Relaxed structures: Pnma TiSi(001) on I4/mcm Co2B(110)

2 cells of TiSi(001) on 3 of Co2B(110), with [010] along [1-10]; the film is strained by −2.1% and −4.2% in the plane and +1.7% along its normal. The learned potential PET-MAD placed the film on the substrate, for up to three pairs of terminations. DFT then relaxed up to 6 Å on each side of the interface, with the rest of the substrate held and the rest of the film rigid, and the same atoms of each slab alone.

The interface (24 B, 48 Co, 20 Si and 20 Ti atoms), relaxed in r2SCAN+rVV10:
112
Lattice="-5.9308 3.6217 0 -0.3521 -7.2435 0 0 0 40.32" pbc="T T F"
Co -0.729 -4.527 7.298
Co -2.588 -0.905 7.298
Co -4.448 2.716 7.298
B -2.765 -4.527 7.865
B -5.73 -2.716 7.865
B -1.659 -2.716 7.865
B -4.624 -0.905 7.865
B -0.553 -0.905 7.865
B -3.518 0.905 7.865
Co -3.694 -2.716 8.431
Co -5.554 0.905 8.431
Co -1.483 0.905 8.431
Co -1.728 -3.917 9.602
Co -5.661 -1.515 9.602
Co -1.589 -1.516 9.602
Co -3.588 -0.295 9.602
Co -3.449 2.106 9.602
Co -5.447 3.326 9.602
Co -3.694 -2.716 10.773
Co -5.554 0.905 10.773
Co -1.483 0.905 10.773
B -2.765 -4.527 11.339
B -5.73 -2.716 11.339
B -1.659 -2.716 11.339
B -4.624 -0.905 11.339
B -0.553 -0.905 11.339
B -3.518 0.905 11.339
Co -0.729 -4.527 11.906
Co -2.588 -0.905 11.906
Co -4.448 2.716 11.906
Co -2.695 -3.326 13.077
Co -4.693 -2.106 13.077
Co -0.622 -2.106 13.077
Co -4.555 0.295 13.077
Co -0.484 0.295 13.077
Co -2.482 1.516 13.077
Co -0.729 -4.527 14.247
Co -2.588 -0.905 14.247
Co -4.448 2.716 14.247
B -2.765 -4.527 14.814
B -5.73 -2.716 14.814
B -1.659 -2.716 14.814
B -4.624 -0.905 14.814
B -0.553 -0.905 14.814
B -3.518 0.905 14.814
Co -1.833 -6.336 15.4
Co -3.694 -2.716 15.374
Co -5.555 0.904 15.379
Co -1.732 -3.914 16.549
Co -5.655 -1.518 16.549
Co -3.8 -5.134 16.555
Co -5.796 -3.915 16.555
Co -1.576 -1.514 16.578
Co -3.592 -0.284 16.578
Co -1.788 -6.264 17.745
Co -3.705 -2.736 17.704
Co -5.57 0.879 17.702
B -2.774 -4.516 18.315
B -1.756 -2.817 18.278
B -5.714 -2.721 18.316
B -4.669 -1.039 18.277
B -0.502 -0.745 18.319
B -3.397 1.023 18.318
Co -2.56 -0.862 18.828
Co -4.456 2.701 18.925
Co -0.73 -4.531 19.12
Co -0.658 -2.074 19.782
Co -4.508 0.277 19.781
Co -2.766 -3.317 20.042
Co -4.65 -2.166 20.041
Co -0.761 -6.902 20.182
Co -2.826 -5.64 20.181
Ti -2.312 -0.457 21.584
Ti -5.029 1.761 21.573
Si -1.473 -2.801 21.761
Si -4.779 -0.781 21.761
Si -3.196 -5.363 22.668
Si -6.272 -3.486 22.67
Ti -3.791 -2.876 22.861
Ti -0.85 -4.731 23.09
Ti -1.164 -1.949 24.165
Ti -4.16 -0.12 24.165
Si -1.746 0.468 24.226
Si -4.669 2.346 24.179
Si -3.384 -2.216 25.34
Ti -2.837 -4.668 25.426
Si -0.408 -4.009 25.407
Ti -5.818 -2.848 25.426
Ti -2.134 -0.167 26.698
Ti -5.093 1.653 26.685
Si -1.587 -2.607 26.815
Si -4.552 -0.796 26.815
Si -3.246 -5.323 27.884
Si -6.211 -3.512 27.884
Ti -0.828 -4.693 27.984
Ti -3.794 -2.882 27.984
Ti -1.166 -1.915 29.249
Ti -4.131 -0.104 29.249
Si -1.716 0.519 29.316
Si -4.682 2.33 29.316
Si -0.402 -3.997 30.43
Si -3.367 -2.186 30.43
Ti -2.827 -4.634 30.484
Ti -5.792 -2.823 30.484
Ti -2.13 -0.158 31.715
Ti -5.096 1.652 31.715
Si -1.577 -2.586 32.021
Si -4.542 -0.775 32.021
Ti -0.93 -4.859 32.864
Ti -3.895 -3.049 32.864
Si -3.303 -5.412 32.968
Si -6.268 -3.602 32.968

The strained slab of Pnma TiSi(001) alone (20 Si and 20 Ti atoms), relaxed in r2SCAN+rVV10:
40
Lattice="-5.9308 3.6217 0 -0.3521 -7.2435 0 0 0 25.6" pbc="T T F"
Si -1.649 -2.705 7.101
Si -4.614 -0.894 7.101
Ti -2.237 -0.336 7.241
Ti -5.203 1.475 7.241
Si -3.233 -5.3 8.086
Si -6.198 -3.49 8.086
Ti -0.798 -4.646 8.435
Ti -3.763 -2.835 8.435
Ti -1.161 -1.906 9.622
Ti -4.126 -0.095 9.622
Si -1.7 0.544 9.676
Si -4.665 2.355 9.676
Si -0.394 -3.984 10.831
Si -3.359 -2.173 10.831
Ti -2.821 -4.625 10.869
Ti -5.787 -2.814 10.869
Ti -2.114 -0.133 12.145
Ti -5.08 1.678 12.145
Si -1.57 -2.577 12.265
Si -4.535 -0.766 12.265
Si -3.229 -5.293 13.334
Si -6.194 -3.482 13.334
Ti -0.811 -4.663 13.434
Ti -3.777 -2.852 13.434
Ti -1.149 -1.885 14.699
Ti -4.114 -0.074 14.699
Si -1.699 0.549 14.766
Si -4.664 2.36 14.766
Ti -2.809 -4.604 15.934
Si -0.385 -3.967 15.88
Ti -5.775 -2.793 15.934
Si -3.35 -2.156 15.88
Ti -2.113 -0.129 17.165
Ti -5.078 1.682 17.165
Si -1.559 -2.556 17.471
Si -4.525 -0.745 17.471
Ti -0.912 -4.83 18.314
Ti -3.878 -3.019 18.314
Si -3.286 -5.383 18.417
Si -6.251 -3.572 18.417

The interface (24 B, 48 Co, 20 Si and 20 Ti atoms), relaxed in r2SCAN+rVV10:
112
Lattice="-5.9308 3.6217 0 -0.3521 -7.2435 0 0 0 40.32" pbc="T T F"
Co -1.728 -3.917 7.383
Co -5.661 -1.515 7.383
Co -1.589 -1.516 7.383
Co -3.588 -0.295 7.383
Co -3.449 2.106 7.383
Co -5.447 3.326 7.383
Co -3.694 -2.716 8.553
Co -5.554 0.905 8.553
Co -1.483 0.905 8.553
B -2.765 -4.527 9.12
B -5.73 -2.716 9.12
B -1.659 -2.716 9.12
B -4.624 -0.905 9.12
B -0.553 -0.905 9.12
B -3.518 0.905 9.12
Co -0.729 -4.527 9.687
Co -2.588 -0.905 9.687
Co -4.448 2.716 9.687
Co -2.695 -3.326 10.857
Co -4.693 -2.106 10.857
Co -0.622 -2.106 10.857
Co -4.555 0.295 10.857
Co -0.484 0.295 10.857
Co -2.482 1.516 10.857
Co -0.729 -4.527 12.028
Co -2.588 -0.905 12.028
Co -4.448 2.716 12.028
B -2.765 -4.527 12.595
B -5.73 -2.716 12.595
B -1.659 -2.716 12.595
B -4.624 -0.905 12.595
B -0.553 -0.905 12.595
B -3.518 0.905 12.595
Co -3.694 -2.716 13.161
Co -5.554 0.905 13.161
Co -1.483 0.905 13.161
Co -1.728 -3.917 14.332
Co -5.661 -1.515 14.332
Co -1.589 -1.516 14.332
Co -3.588 -0.295 14.332
Co -3.449 2.106 14.332
Co -5.447 3.326 14.332
Co -3.694 -2.716 15.514
Co -5.552 0.908 15.496
Co -1.489 0.894 15.481
B -2.766 -4.556 16.065
B -5.755 -2.731 16.066
B -1.651 -2.709 16.084
B -4.621 -0.896 16.083
B -0.558 -0.899 16.078
B -3.509 0.903 16.079
Co -0.734 -4.538 16.616
Co -4.45 2.713 16.648
Co -2.587 -0.903 16.679
Co -2.695 -3.359 17.792
Co -4.723 -2.123 17.793
Co -0.624 -2.096 17.813
Co -4.542 0.297 17.813
Co -0.49 0.282 17.824
Co -2.49 1.504 17.823
Co -0.78 -4.61 18.973
Co -4.456 2.699 18.975
Co -2.539 -0.827 19.054
B -1.679 -2.759 19.445
B -4.653 -0.948 19.448
B -2.803 -4.625 19.623
B -5.796 -2.797 19.624
B -0.494 -0.791 19.609
B -3.436 1.011 19.612
Co -3.682 -2.7 19.968
Co -5.563 0.88 20.071
Co -1.48 0.898 20.565
Si -0.679 -4.469 21.348
Ti -1.32 -1.908 21.601
Ti -4.038 -0.247 21.598
Si -3.613 -2.61 22.053
Si -4.891 1.964 22.488
Ti -2.799 -4.682 22.816
Ti -5.829 -2.832 22.813
Si -1.909 0.181 22.783
Ti -0.225 -3.735 24.012
Si -0.668 -1.262 24.153
Si -3.758 0.625 24.153
Ti -3.111 -1.792 24.254
Si -2.401 -3.974 25.279
Si -5.378 -2.157 25.279
Ti -1.52 0.816 25.384
Ti -4.471 2.65 25.413
Ti -1.159 -1.929 26.629
Ti -4.127 -0.117 26.628
Si -0.62 -4.378 26.754
Si -3.585 -2.567 26.754
Si -1.927 0.15 27.823
Si -4.892 1.961 27.823
Ti -2.826 -4.653 27.923
Ti -5.792 -2.842 27.923
Ti -0.198 -3.686 29.188
Ti -3.164 -1.875 29.188
Si -0.749 -1.252 29.255
Si -3.714 0.559 29.255
Si -2.4 -3.957 30.369
Si -5.366 -2.146 30.369
Ti -1.507 0.838 30.423
Ti -4.473 2.649 30.423
Ti -1.163 -1.93 31.654
Ti -4.128 -0.119 31.654
Si -0.609 -4.357 31.96
Si -3.575 -2.546 31.96
Ti -2.928 -4.82 32.803
Ti -5.893 -3.009 32.803
Si -1.984 0.06 32.906
Si -4.949 1.871 32.906
